Relaxed point defects in Ba2NaSm3Ag2O10 (Amm2)

Each is one defect in a periodic cell, named by the atoms that it adds and removes. Nearby atoms may have rearranged, and its site needn't be the most stable one. Unless it was free, the lattice is the bulk crystal's, which may come from another functional.

O in place of one Na atom (Ag8Ba8Na3O41Sm12, charge -3), loosely relaxed in r2SCAN:
72
Lattice="-5.9143 0 9.3751 -5.9143 0 -9.3751 -5.9143 -9.4659 0" pbc="T T T"
Ba -11.79 -7.252 -7.127
O -8.884 -6.859 -7.098
Ba -5.961 -2.229 -7.003
O -8.868 -2.449 -6.909
Sm -8.875 -4.702 -6.205
O -13.296 -9.462 -5.942
O -10.354 -9.453 -5.911
O -10.429 -6.135 -4.882
O -7.321 -6.142 -4.888
Sm -8.876 -7.815 -4.749
O -10.408 -3.371 -4.659
O -7.344 -3.379 -4.661
Ag -11.83 -9.439 -4.623
Sm -8.872 -1.631 -4.606
O -13.332 -9.41 -3.351
O -4.446 -0.005 -3.312
Na -8.874 -4.554 -2.906
O -8.874 -7.178 -2.431
Ba -11.795 -6.977 -2.373
Ba -5.951 -6.974 -2.372
Ba -5.851 -2.497 -2.399
O -8.866 -2.152 -2.288
O -2.966 -2.234 -2.309
Sm -8.879 -9.403 -1.521
Sm -14.787 -9.331 -1.507
O -7.324 -4.854 -1.3
O -10.425 -4.845 -1.301
O -13.326 -4.661 -1.224
O -4.423 -4.668 -1.216
O -16.443 -7.981 -0.287
O -13.129 -7.947 -0.301
O -10.451 -8.003 -0.16
O -7.304 -8.005 -0.155
O -10.976 -1.852 -0.079
O -6.719 -1.926 -0.079
Ag -5.883 -0.061 -0.08
Sm -14.784 -6.424 -0.005
Sm -8.879 -6.297 -0.018
Sm -2.965 -3.049 0.039
Ag -11.832 -4.7 0.063
Ag -5.921 -4.701 0.068
O -4.283 -1.195 0.077
O -1.61 -1.215 0.059
Sm -8.861 -2.707 0.191
O -8.787 -0.6 0.508
O -10.374 -4.827 1.385
O -7.382 -4.829 1.386
O -13.288 -4.571 1.399
O -4.471 -4.554 1.41
Na -8.876 -9.457 1.696
Ba -11.879 -7.262 2.239
O -8.877 -7.05 2.328
Ba -5.87 -2.224 2.381
O -8.876 -2.608 2.527
Sm -8.878 -4.789 3.147
O -10.368 -9.461 3.438
O -13.315 -9.451 3.477
O -10.453 -6.147 4.513
O -7.298 -6.143 4.512
Ag -11.842 -4.76 4.616
Ag -5.91 -4.754 4.622
Sm -8.878 -1.653 4.632
Sm -8.876 -7.803 4.675
O -10.42 -3.398 4.662
O -7.334 -3.394 4.672
Ag -11.834 -9.44 4.759
O -10.329 -9.414 6.025
O -7.383 -0.013 6.076
Na -8.876 -4.696 6.403
O -8.885 -7.071 6.951
Ba -5.979 -2.489 6.997
Ag -5.963 -0.04 9.298

O in place of one Na atom (Ag8Ba8Na3O41Sm12, charge -2, atomic moments summing to 0.8 μB), loosely relaxed in r2SCAN:
72
Lattice="-5.9143 0 9.3751 -5.9143 0 -9.3751 -5.9143 -9.4659 0" pbc="T T T"
Ba -11.8 -7.24 -7.1
O -8.882 -6.871 -7.098
Ba -5.938 -2.23 -7.025
O -8.871 -2.443 -6.933
Sm -8.877 -4.702 -6.216
O -13.292 -9.453 -5.943
O -10.362 -9.451 -5.906
O -10.43 -6.126 -4.871
O -7.321 -6.134 -4.875
Sm -8.876 -7.81 -4.753
O -10.416 -3.36 -4.685
O -7.338 -3.37 -4.684
Ag -11.835 -9.448 -4.62
Sm -8.874 -1.641 -4.629
O -13.338 -9.44 -3.353
O -4.458 -0.012 -3.306
Na -8.874 -4.583 -2.93
O -8.871 -7.188 -2.432
Ba -11.786 -6.961 -2.383
Ba -5.952 -6.971 -2.371
Ba -5.864 -2.49 -2.374
O -8.864 -2.189 -2.279
O -2.972 -2.242 -2.302
Sm -14.784 -9.385 -1.527
Sm -8.875 -9.415 -1.542
O -10.398 -4.798 -1.274
O -7.347 -4.806 -1.278
O -13.323 -4.692 -1.225
O -4.424 -4.705 -1.214
O -16.42 -8.045 -0.265
O -13.131 -8.012 -0.302
O -10.433 -7.994 -0.15
Ag -11.758 -9.46 -0.086
O -7.31 -8.003 -0.145
O -10.844 -1.691 -0.103
O -6.874 -1.703 -0.11
Ag -0.069 -0.007 -0.078
Sm -14.782 -6.438 -0.006
Sm -8.873 -6.309 -0.004
Sm -2.964 -3.053 0.031
O -4.343 -1.231 0.048
O -1.566 -1.25 0.022
Ag -11.833 -4.712 0.064
Ag -5.92 -4.707 0.068
Sm -8.872 -2.826 0.147
O -8.757 -0.65 0.621
O -10.367 -4.796 1.378
O -7.396 -4.777 1.374
O -13.295 -4.593 1.385
O -4.468 -4.571 1.397
Na -2.959 -0.014 1.701
Ba -11.862 -7.243 2.273
O -8.872 -7.033 2.329
Ba -5.902 -2.217 2.348
O -8.9 -2.615 2.508
Sm -8.879 -4.784 3.164
O -10.373 -9.45 3.436
O -13.307 -9.451 3.48
O -10.453 -6.143 4.538
O -7.3 -6.136 4.537
Ag -11.842 -4.751 4.62
Ag -5.911 -4.742 4.616
Sm -8.879 -1.659 4.63
Sm -8.874 -7.807 4.681
O -10.427 -3.388 4.673
O -7.329 -3.381 4.664
Ag -11.83 -9.449 4.762
O -10.326 -9.445 6.027
O -7.375 -0.023 6.078
Na -8.876 -4.701 6.407
O -8.882 -7.123 6.978
Ba -5.976 -2.485 7.01

O in place of one Ag atom (Ag7Ba8Na4O41Sm12, charge +1), loosely relaxed in r2SCAN:
72
Lattice="-5.9143 0 9.3751 -5.9143 0 -9.3751 -5.9143 -9.4659 0" pbc="T T T"
O -8.911 -7.044 -7.026
O -8.887 -2.465 -7.046
Ba -11.79 -7.26 -6.922
Ba -5.887 -2.25 -6.946
Sm -8.869 -4.757 -6.243
O -7.39 -0.041 -5.701
O -10.332 -9.439 -5.37
O -10.39 -6.093 -4.77
O -7.273 -6.115 -4.799
O -10.429 -3.375 -4.761
O -7.353 -3.411 -4.841
Sm -8.785 -7.765 -4.663
Sm -8.962 -1.72 -4.713
O -6.825 -0.561 -4.457
O -10.28 -9.445 -3.85
O -13.217 -9.113 -3.407
Na -8.855 -4.722 -2.988
Ba -11.772 -6.973 -2.424
Ba -11.85 -2.477 -2.35
Ba -5.911 -2.463 -2.45
O -8.736 -2.176 -2.392
O -2.988 -2.208 -2.359
O -8.917 -7.25 -2.339
O -14.756 -7.237 -2.33
Ba -5.906 -6.99 -2.344
Sm -8.886 -0.004 -1.522
Sm -2.917 -0.001 -1.544
O -7.381 -4.759 -1.254
O -13.288 -4.678 -1.255
O -4.435 -4.751 -1.241
O -10.329 -4.665 -1.233
O -4.513 -1.374 -0.157
Ag -11.826 -9.463 -0.079
O -16.327 -8.115 -0.067
O -13.229 -8.089 -0.08
O -10.405 -8.104 -0.116
O -7.32 -8.105 -0.101
O -10.432 -1.396 -0.121
O -7.329 -1.361 -0.069
O -1.43 -1.361 -0.084
Sm -14.778 -6.408 0.012
Sm -8.856 -6.404 0.025
Sm -8.858 -3.063 0.015
Sm -2.966 -3.073 0.014
Ag -11.82 -4.721 0.059
Ag -5.915 -4.743 0.058
O -13.311 -4.776 1.35
O -10.356 -4.811 1.379
O -7.402 -4.684 1.354
O -4.445 -4.733 1.367
Na -14.699 -9.457 1.704
Na -3.002 -0.015 1.675
Ba -11.815 -7.207 2.304
O -8.95 -2.437 2.335
Ba -5.912 -2.265 2.297
O -8.799 -7.044 2.356
Sm -8.863 -4.733 3.143
O -10.364 -9.461 3.414
O -7.371 -0.016 3.458
O -10.404 -6.088 4.61
O -7.322 -6.097 4.585
Ag -11.817 -4.733 4.611
Ag -5.905 -4.743 4.617
O -10.41 -3.359 4.596
O -7.298 -3.374 4.56
Sm -8.92 -7.752 4.71
Sm -8.81 -1.697 4.703
Ag -5.89 -0.001 4.747
O -4.394 -0.006 6.028
O -13.241 -9.453 6.091
Na -8.872 -4.744 6.397
Ag -5.916 -0.011 9.321

O in place of one Ag atom (Ag7Ba8Na4O41Sm12, charge -1), loosely relaxed in r2SCAN:
72
Lattice="-5.9143 0 9.3751 -5.9143 0 -9.3751 -5.9143 -9.4659 0" pbc="T T T"
Ba -11.823 -7.169 -7.008
O -8.92 -6.994 -7.016
O -8.816 -2.473 -7.019
Ba -5.91 -2.307 -7.015
Sm -8.87 -4.733 -6.214
O -7.142 -0.01 -6.118
O -4.685 -0.015 -6.122
O -11.828 -9.453 -5.243
O -10.414 -6.09 -4.75
O -7.318 -6.132 -4.774
O -7.322 -3.375 -4.753
O -10.417 -3.333 -4.776
Sm -8.899 -7.81 -4.605
Sm -8.838 -1.654 -4.61
O -13.497 -9.465 -3.395
O -10.151 -9.464 -3.397
Na -8.869 -4.732 -2.965
Ba -11.825 -7.246 -2.531
Ba -5.909 -2.214 -2.533
O -14.799 -7.184 -2.328
O -8.845 -7.184 -2.329
Ba -5.909 -6.99 -2.32
Ba -11.825 -2.475 -2.324
O -8.883 -2.282 -2.332
O -2.936 -2.284 -2.33
Sm -8.877 -0.001 -1.544
Sm -2.947 -0.001 -1.545
O -7.395 -4.775 -1.231
O -4.426 -4.777 -1.229
O -13.306 -4.694 -1.233
O -10.341 -4.692 -1.23
O -16.342 -8.075 -0.073
O -13.235 -8.094 -0.096
O -10.415 -8.094 -0.096
O -7.309 -8.076 -0.072
O -10.429 -1.393 -0.078
O -7.319 -1.372 -0.096
O -4.501 -1.371 -0.096
O -1.394 -1.393 -0.079
Sm -14.778 -6.398 0.01
Sm -8.872 -6.398 0.009
Sm -8.863 -3.068 0.008
Sm -2.958 -3.07 0.007
Ag -5.91 0.001 -0.033
Ag -11.825 -4.776 0.054
Ag -5.911 -4.693 0.053
O -13.301 -4.824 1.371
O -10.351 -4.826 1.373
O -7.386 -4.64 1.371
O -4.438 -4.641 1.372
Na -14.808 -9.465 1.692
Na -8.844 -9.464 1.692
Ba -11.827 -7.197 2.352
O -8.815 -6.994 2.36
O -8.92 -2.472 2.356
Ba -5.909 -2.268 2.354
Sm -8.867 -4.732 3.162
O -13.349 -9.465 3.477
O -10.305 -9.464 3.473
O -10.418 -6.132 4.602
O -7.322 -6.09 4.623
O -10.413 -3.376 4.623
O -7.318 -3.332 4.597
Ag -11.825 -4.754 4.678
Ag -5.911 -4.711 4.676
Sm -8.839 -7.81 4.767
Sm -8.9 -1.654 4.766
Ag -5.911 0 4.755
O -10.404 -9.463 6.091
O -7.327 0 6.096
Na -8.869 -4.732 6.411
Ag -5.911 -0.001 9.345

O in place of one Ba atom (Ag8Ba7Na4O41Sm12, charge -2), loosely relaxed in r2SCAN:
72
Lattice="-5.9143 0 9.3751 -5.9143 0 -9.3751 -5.9143 -9.4659 0" pbc="T T T"
O -8.838 -2.464 -7.017
Ba -5.891 -2.262 -7.016
Sm -8.866 -4.761 -6.215
O -7.398 -0.218 -5.866
O -4.38 -0.163 -5.886
O -7.272 -6.177 -4.788
O -10.412 -3.346 -4.837
Sm -8.921 -7.813 -4.747
O -7.309 -3.424 -4.734
Sm -8.837 -1.697 -4.668
Ag -11.805 -9.456 -4.641
O -10.327 -6.041 -4.643
O -13.262 -9.357 -3.301
O -10.346 -9.395 -3.323
Na -8.83 -4.789 -3
O -14.799 -7.23 -2.351
O -8.832 -7.21 -2.404
Ba -11.832 -6.975 -2.385
Ba -5.884 -7.024 -2.356
Ba -11.816 -2.482 -2.36
Ba -5.885 -2.539 -2.346
O -8.802 -2.273 -2.349
O -2.955 -2.312 -2.329
Sm -2.948 -0.045 -1.586
Sm -8.86 -0.007 -1.528
O -4.465 -4.896 -1.26
O -10.352 -4.71 -1.294
O -13.292 -4.717 -1.181
O -7.4 -4.804 -1.148
O -7.336 -8.177 -0.384
O -16.284 -8.142 -0.197
O -10.41 -8.107 -0.178
Ag -11.821 -9.458 -0.1
O -13.217 -8.064 -0.113
Sm -8.846 -6.464 -0.13
O -4.508 -1.396 -0.129
O -7.334 -1.332 -0.124
Sm -8.84 -3.054 0.021
Sm -2.914 -3.085 0.021
O -10.411 -1.391 -0.043
O -1.397 -1.389 -0.039
Sm -14.856 -6.425 0.066
Ag -11.768 -4.747 0.073
Ag -5.885 -4.742 0.141
O -10.217 -4.858 1.311
O -4.295 -4.614 1.31
O -13.196 -4.7 1.433
O -7.227 -4.054 1.408
Na -14.887 -9.405 1.699
Na -2.802 -0.082 1.711
O -7.74 -6.45 1.913
O -8.924 -7.276 2.335
Ba -11.867 -7.209 2.312
O -14.642 -6.98 2.343
Ba -5.782 -2.16 2.324
O -8.98 -2.479 2.391
Sm -8.713 -4.733 3.088
O -13.257 -9.435 3.389
O -10.292 -9.382 3.454
O -10.372 -6.157 4.499
O -7.274 -3.337 4.539
Ag -11.787 -4.791 4.621
Ag -5.891 -4.748 4.58
Ag -11.802 -9.46 4.721
Sm -8.78 -7.823 4.749
O -10.4 -3.397 4.673
Sm -8.86 -1.699 4.668
O -7.374 -6.037 4.805
O -7.396 -0.115 5.989
O -4.423 -0.08 6.049
Na -8.853 -4.793 6.396
Ag -11.818 -9.458 9.362

O in place of one Ba atom (Ag8Ba7Na4O41Sm12, charge -1, atomic moments summing to 0.9 μB), loosely relaxed in r2SCAN:
72
Lattice="-5.9143 0 9.3751 -5.9143 0 -9.3751 -5.9143 -9.4659 0" pbc="T T T"
O -8.841 -2.47 -7.001
Ba -5.912 -2.235 -7.012
Sm -8.868 -4.755 -6.216
O -7.424 -0.156 -5.866
O -4.392 -0.128 -5.885
Sm -8.94 -7.795 -4.762
O -7.274 -6.165 -4.787
O -10.413 -3.349 -4.825
O -10.355 -6.042 -4.657
O -7.291 -3.417 -4.717
Sm -8.839 -1.688 -4.666
Ag -11.817 -9.443 -4.64
O -13.269 -9.394 -3.29
O -10.348 -9.399 -3.324
Na -8.846 -4.732 -3.027
O -8.856 -7.192 -2.405
Ba -11.847 -6.969 -2.381
Ba -11.802 -2.471 -2.36
Ba -5.887 -2.529 -2.354
O -14.8 -7.224 -2.347
O -8.828 -2.276 -2.33
O -2.954 -2.304 -2.326
Sm -2.945 -0.051 -1.579
Sm -8.859 -0.024 -1.514
O -4.461 -4.881 -1.255
O -10.348 -4.716 -1.29
O -7.377 -4.787 -1.19
O -13.283 -4.721 -1.157
O -7.338 -8.157 -0.355
O -16.292 -8.134 -0.201
Sm -8.837 -6.435 -0.246
Ag -11.811 -9.461 -0.099
O -13.222 -8.08 -0.122
O -10.399 -8.095 -0.133
O -7.315 -1.358 -0.104
O -4.489 -1.385 -0.107
Sm -8.841 -3.064 0.03
Sm -2.911 -3.089 0.026
O -10.411 -1.386 -0.032
O -1.4 -1.381 -0.035
Sm -14.858 -6.431 0.076
Ag -11.754 -4.757 0.095
Ag -5.882 -4.752 0.125
O -10.182 -4.935 1.317
O -4.311 -4.619 1.311
O -7.276 -4.227 1.415
O -13.175 -4.676 1.455
Na -14.898 -9.422 1.7
Na -2.845 -0.16 1.686
O -7.623 -6.585 1.926
O -8.754 -7.282 2.297
Ba -11.916 -7.221 2.297
O -14.647 -6.978 2.34
Ba -5.823 -2.203 2.31
O -8.983 -2.469 2.396
Sm -8.772 -4.634 3.16
O -13.273 -9.449 3.399
O -10.298 -9.37 3.433
O -10.362 -6.169 4.412
O -7.278 -3.307 4.545
Ag -11.778 -4.793 4.594
Ag -5.906 -4.738 4.579
O -10.363 -3.418 4.646
Ag -11.801 -9.454 4.717
Sm -8.859 -1.652 4.693
Sm -8.794 -7.821 4.82
O -7.404 -6.018 4.764
O -7.383 -0.086 6.003
O -4.415 -0.057 6.04
Na -8.831 -4.765 6.416
Ba -11.798 -7.033 6.996
Ag -11.82 -9.451 9.352

O in place of one Sm atom (Ag8Ba8Na4O41Sm11, charge -1), loosely relaxed in r2SCAN:
72
Lattice="-5.9143 0 9.3751 -5.9143 0 -9.3751 -5.9143 -9.4659 0" pbc="T T T"
Ba -11.449 -7.205 -7.213
Ba -5.987 -2.295 -7.053
O -8.919 -2.468 -6.992
O -8.791 -7.06 -6.787
Sm -8.862 -4.79 -6.281
O -7.376 -0.069 -6.016
O -4.419 -0.002 -5.898
O -10.39 -6.082 -4.782
O -7.362 -3.44 -4.757
O -10.472 -3.346 -4.784
Ag -11.865 -9.442 -4.653
O -7.211 -6.184 -4.686
Sm -8.869 -1.714 -4.747
Sm -8.823 -7.824 -4.625
O -7.496 -0.012 -3.413
O -10.426 -9.358 -3.296
Na -8.85 -4.652 -2.992
Ba -11.592 -6.901 -2.431
Ba -5.91 -2.436 -2.381
O -8.988 -2.239 -2.385
O -3.066 -2.249 -2.431
O -8.831 -7.197 -2.304
Ba -5.932 -6.971 -2.244
O -14.36 -7.21 -1.988
Sm -9.01 -0.111 -1.57
Sm -2.992 -0.063 -1.527
O -4.615 -4.517 -1.331
O -13.188 -4.416 -1.319
O -10.321 -4.8 -1.226
O -7.449 -4.689 -1.211
O -14.264 -7.292 -0.551
O -12.877 -7.563 -0.154
Ag -11.887 -9.4 -0.103
O -16.379 -8.359 -0.102
O -10.372 -8.157 -0.121
O -7.324 -8.115 -0.078
O -10.592 -1.576 -0.147
O -4.643 -1.429 -0.128
O -1.636 -1.41 -0.073
O -7.514 -1.197 -0.055
Sm -2.994 -3.287 -0.008
Sm -8.924 -3.1 0.036
Sm -8.858 -6.431 0.059
Ag -11.823 -4.707 0.056
Ag -5.968 -4.689 0.077
O -7.434 -4.85 1.391
O -10.359 -4.838 1.386
O -4.564 -4.598 1.469
O -13.208 -4.528 1.454
Na -2.968 -0.129 1.621
Na -8.895 -0.009 1.707
Ba -11.941 -7.114 2.343
O -8.9 -2.51 2.31
Ba -5.877 -2.255 2.321
O -8.997 -7.052 2.366
Sm -8.881 -4.734 3.173
O -7.378 -0.081 3.447
O -4.445 -0.062 3.429
Sm -8.835 -7.854 4.431
O -10.472 -3.306 4.515
O -7.318 -6.166 4.624
Ag -5.935 -4.753 4.588
O -7.363 -3.387 4.554
Ag -11.824 -9.424 4.747
Ag -11.789 -4.751 4.696
Sm -8.891 -1.677 4.661
O -10.29 -6.057 4.802
O -10.357 -9.134 6.035
O -7.39 -0.021 6.059
Na -8.863 -4.794 6.498
Ba -5.99 -2.48 6.959
Ag -6.032 -0.133 9.311

O in place of one Sm atom (Ag8Ba8Na4O41Sm11, charge -3), loosely relaxed in r2SCAN:
72
Lattice="-5.9143 0 9.3751 -5.9143 0 -9.3751 -5.9143 -9.4659 0" pbc="T T T"
Ba -11.527 -7.167 -7.235
Ba -5.94 -2.192 -7.047
O -8.872 -2.351 -6.876
Sm -8.868 -4.571 -6.308
O -13.265 -9.438 -5.969
O -4.416 -0.038 -5.898
O -10.374 -6.106 -4.974
O -7.373 -6.11 -4.959
O -10.407 -3.353 -4.702
O -7.334 -3.356 -4.71
Ag -11.82 -9.435 -4.63
Sm -8.871 -1.629 -4.629
Sm -8.874 -7.817 -4.498
O -7.396 -0.05 -3.346
O -4.441 -0.03 -3.302
Na -8.874 -4.715 -3.02
Ba -11.814 -2.446 -2.399
Ba -5.934 -2.446 -2.406
O -2.961 -2.275 -2.406
O -8.873 -7.193 -2.343
Ba -12.122 -6.921 -2.276
O -8.873 -2.242 -2.304
Sm -14.785 -9.338 -1.518
Sm -2.958 -0.04 -1.505
O -13.166 -4.511 -1.388
O -4.58 -4.511 -1.387
O -10.33 -4.774 -1.277
O -7.415 -4.768 -1.281
O -16.357 -8.187 -0.178
O -13.212 -8.199 -0.179
O -7.306 -8.095 -0.152
O -10.436 -8.101 -0.147
Sm -2.958 -3.237 -0.121
O -7.281 -1.453 -0.063
O -10.459 -1.444 -0.062
O -4.417 -1.4 -0.087
O -1.494 -1.394 -0.096
Ag -5.879 -0.061 -0.113
Sm -8.875 -6.424 -0.018
Ag -11.803 -4.639 0.026
Ag -5.946 -4.639 0.024
Sm -8.874 -3.086 -0.047
O -10.34 -4.778 1.334
O -7.411 -4.774 1.328
O -13.17 -4.256 1.398
O -4.581 -4.293 1.409
O -14.69 -6.4 1.651
Na -8.877 -0.205 1.653
Na -2.958 -0.105 1.67
Ba -12.146 -7.183 2.141
O -8.863 -7 2.278
O -8.873 -2.497 2.33
Ba -5.885 -2.203 2.326
O -14.819 -7.569 2.517
Sm -8.874 -4.748 3.101
O -10.379 -9.456 3.419
O -7.404 -0.043 3.471
Sm -8.869 -7.811 4.5
O -10.449 -6.128 4.51
O -7.295 -6.125 4.509
Ag -11.854 -4.753 4.576
Ag -5.89 -4.749 4.581
O -10.433 -3.376 4.57
O -7.315 -3.373 4.572
Ag -11.836 -9.441 4.748
Sm -8.873 -1.69 4.689
O -4.439 -0.047 6.041
O -7.395 -0.036 6.067
Na -8.872 -4.789 6.402
O -8.87 -7.256 6.748
Ba -11.538 -6.919 7.095
Ag -5.947 -0.052 9.263

O in place of one Sm atom (Ag8Ba8Na4O41Sm11, charge -5), loosely relaxed in r2SCAN:
72
Lattice="-5.9143 0 9.3751 -5.9143 0 -9.3751 -5.9143 -9.4659 0" pbc="T T T"
Ba -11.558 -7.135 -7.167
Ba -6.025 -2.203 -7.142
O -8.889 -2.456 -6.913
O -8.877 -6.984 -6.649
Sm -8.894 -4.734 -6.222
O -7.393 -0.007 -5.957
O -10.35 -9.419 -5.944
O -10.445 -6.09 -4.654
O -7.343 -3.352 -4.743
O -10.426 -3.345 -4.711
Ag -11.825 -9.449 -4.637
O -7.308 -6.091 -4.636
Sm -8.883 -1.675 -4.619
Sm -8.882 -7.796 -4.504
O -7.362 -0.136 -3.31
O -4.43 -0.017 -3.312
Na -8.888 -4.76 -2.979
Ba -5.919 -2.432 -2.371
O -8.879 -7.231 -2.284
Ba -12.058 -6.973 -2.257
Ba -11.839 -2.392 -2.311
O -8.874 -2.269 -2.344
Sm -14.766 -9.347 -1.51
Sm -2.921 -0.145 -1.453
O -13.153 -4.555 -1.396
O -4.636 -4.526 -1.408
O -10.361 -4.747 -1.263
O -7.414 -4.738 -1.268
O -13.187 -8.175 -0.104
O -10.34 -8.147 -0.069
O -7.2 -7.868 -0.083
O -14.877 -6.747 -0.078
Sm -2.976 -3.362 -0.051
O -1.58 -1.6 -0.116
O -7.28 -1.485 -0.116
O -4.397 -1.549 -0.109
O -10.291 -1.33 -0.096
Ag -5.844 -0.094 -0.066
O -15.925 -7.755 -0.032
Sm -8.864 -6.433 -0.002
Ag -11.819 -4.685 0.047
Ag -5.957 -4.675 0.048
Sm -8.878 -3.036 -0.006
O -10.363 -4.67 1.364
O -7.41 -4.723 1.37
O -13.192 -4.552 1.491
O -4.602 -4.534 1.51
Na -14.801 -9.344 1.661
Na -2.975 -0.192 1.654
Ba -12.191 -7.148 2.184
O -8.897 -6.945 2.319
O -8.847 -2.437 2.341
Ba -5.873 -2.261 2.303
Sm -8.889 -4.715 3.121
O -13.333 -9.415 3.444
O -4.476 -0.025 3.396
Sm -8.895 -7.833 4.477
O -10.425 -6.083 4.538
O -7.341 -6.102 4.534
O -10.461 -3.305 4.464
O -7.325 -3.316 4.508
Ag -11.833 -4.713 4.634
Sm -8.889 -1.655 4.641
Ag -11.843 -9.446 4.732
Ag -5.938 -4.717 4.673
O -4.454 -0.109 6.032
O -7.388 -0.034 6.067
Na -8.885 -4.936 6.472
O -8.869 -7.343 6.65
O -8.902 -2.297 6.885
Ba -11.62 -6.948 7.128
Ag -11.804 -9.425 9.294

O in place of one Sm atom (Ag8Ba8Na4O41Sm11, charge -2, atomic moments summing to 0.9 μB), loosely relaxed in r2SCAN:
72
Lattice="-5.9143 0 9.3751 -5.9143 0 -9.3751 -5.9143 -9.4659 0" pbc="T T T"
Ba -5.947 -2.209 -7.054
O -8.878 -2.363 -6.867
Sm -8.87 -4.557 -6.289
O -13.253 -9.406 -5.975
O -10.315 -9.455 -5.902
O -10.376 -6.113 -4.985
O -7.374 -6.12 -4.995
O -10.405 -3.354 -4.706
O -7.341 -3.358 -4.707
Ag -11.811 -9.425 -4.631
Sm -8.872 -1.624 -4.612
Sm -8.877 -7.799 -4.498
O -7.398 -0.021 -3.359
O -4.444 -0.022 -3.298
Na -8.874 -4.684 -3.018
O -8.874 -7.186 -2.357
Ba -11.818 -2.434 -2.395
Ba -5.925 -2.438 -2.395
O -2.957 -2.272 -2.403
Ba -12.103 -6.922 -2.277
O -8.874 -2.22 -2.303
Sm -14.787 -9.299 -1.499
Sm -2.958 -0.063 -1.5
O -13.174 -4.52 -1.37
O -4.568 -4.523 -1.371
O -10.337 -4.757 -1.277
O -7.404 -4.753 -1.279
O -16.377 -8.164 -0.165
O -13.193 -8.177 -0.162
O -10.418 -8.106 -0.134
O -7.322 -8.1 -0.142
Sm -8.871 -6.408 -0.061
Sm -2.957 -3.265 -0.107
Sm -8.871 -3.071 -0.057
O -10.447 -1.426 -0.059
O -7.292 -1.435 -0.062
O -4.428 -1.42 -0.076
O -1.484 -1.412 -0.081
Ag -5.878 -0.057 -0.109
Ag -11.808 -4.652 0.037
Ag -5.934 -4.657 0.035
O -10.34 -4.826 1.337
O -7.404 -4.816 1.335
O -13.175 -4.359 1.427
O -4.561 -4.407 1.431
O -14.702 -6.453 1.564
Na -8.871 -0.235 1.637
Na -2.959 -0.123 1.669
Ba -11.825 -7.195 2.191
Ba -5.921 -7.189 2.195
O -14.834 -7.545 2.347
O -8.867 -7.02 2.283
O -8.874 -2.508 2.334
Ba -5.877 -2.223 2.318
Sm -8.873 -4.732 3.107
O -10.403 -9.408 3.401
O -13.342 -9.446 3.463
O -10.459 -6.128 4.478
O -7.288 -6.122 4.484
Sm -8.869 -7.813 4.562
Ag -11.862 -4.752 4.568
Ag -5.885 -4.747 4.574
O -10.439 -3.376 4.582
O -7.307 -3.369 4.578
Ag -11.85 -9.423 4.74
Sm -8.874 -1.679 4.704
O -4.437 -0.021 6.016
O -7.393 -0.023 6.069
Na -8.867 -4.786 6.414
O -8.87 -7.23 6.766
Ba -11.553 -6.921 7.096
Ag -5.947 -0.048 9.265

O in place of one Sm atom (Ag8Ba8Na4O41Sm11, charge -4, atomic moments summing to 0.8 μB), loosely relaxed in r2SCAN:
72
Lattice="-5.9143 0 9.3751 -5.9143 0 -9.3751 -5.9143 -9.4659 0" pbc="T T T"
Ba -11.677 -7.129 -7.13
Ba -6.037 -2.205 -7.142
O -8.885 -2.454 -6.916
O -8.868 -6.988 -6.714
Sm -8.902 -4.746 -6.245
O -13.297 -9.454 -5.959
O -10.352 -9.422 -5.943
O -7.352 -3.37 -4.751
O -10.433 -3.355 -4.71
Ag -11.823 -9.451 -4.642
O -10.448 -6.091 -4.649
O -7.295 -6.109 -4.648
Sm -8.884 -1.678 -4.64
Sm -8.892 -7.797 -4.542
O -7.368 -0.119 -3.336
O -4.442 -0.018 -3.315
Na -8.897 -4.75 -2.988
O -2.995 -2.291 -2.48
Ba -5.914 -2.452 -2.401
O -8.877 -7.24 -2.29
Ba -12.039 -6.985 -2.269
Ba -5.816 -6.937 -2.291
Ba -11.847 -2.405 -2.317
O -8.875 -2.249 -2.338
Sm -14.739 -9.371 -1.524
Sm -2.906 -0.133 -1.467
O -13.17 -4.583 -1.382
O -4.632 -4.533 -1.41
O -7.421 -4.755 -1.269
O -10.359 -4.737 -1.259
O -13.147 -8.262 -0.108
O -10.364 -8.18 -0.061
O -7.222 -7.89 -0.089
Sm -2.977 -3.361 -0.057
O -1.566 -1.598 -0.127
O -7.215 -1.51 -0.137
O -4.407 -1.505 -0.098
O -10.219 -1.274 -0.057
Ag -5.827 -0.124 -0.075
O -15.917 -7.595 -0.017
O -14.964 -6.595 -0.039
Sm -8.873 -6.433 0
Ag -11.822 -4.694 0.048
Ag -5.956 -4.687 0.043
Sm -8.863 -3.044 -0.007
O -7.413 -4.776 1.365
O -10.356 -4.685 1.359
O -13.204 -4.577 1.471
O -4.607 -4.526 1.502
Na -14.798 -9.385 1.671
Na -2.976 -0.173 1.661
Ba -12.146 -7.167 2.2
O -8.897 -6.966 2.337
O -8.807 -2.451 2.335
Ba -5.882 -2.277 2.322
Sm -8.887 -4.718 3.124
O -13.326 -9.423 3.447
O -4.476 -0.013 3.401
O -10.476 -3.295 4.448
Sm -8.9 -7.826 4.527
O -7.317 -3.329 4.536
O -10.411 -6.068 4.577
O -7.328 -6.102 4.552
Ag -11.835 -4.715 4.615
Ag -11.84 -9.447 4.734
Ag -5.932 -4.722 4.672
Sm -8.888 -1.661 4.654
O -4.445 -0.069 6.026
O -7.381 -0.023 6.064
Na -8.893 -4.954 6.465
O -8.849 -7.32 6.733
Ag -11.77 -9.409 9.293
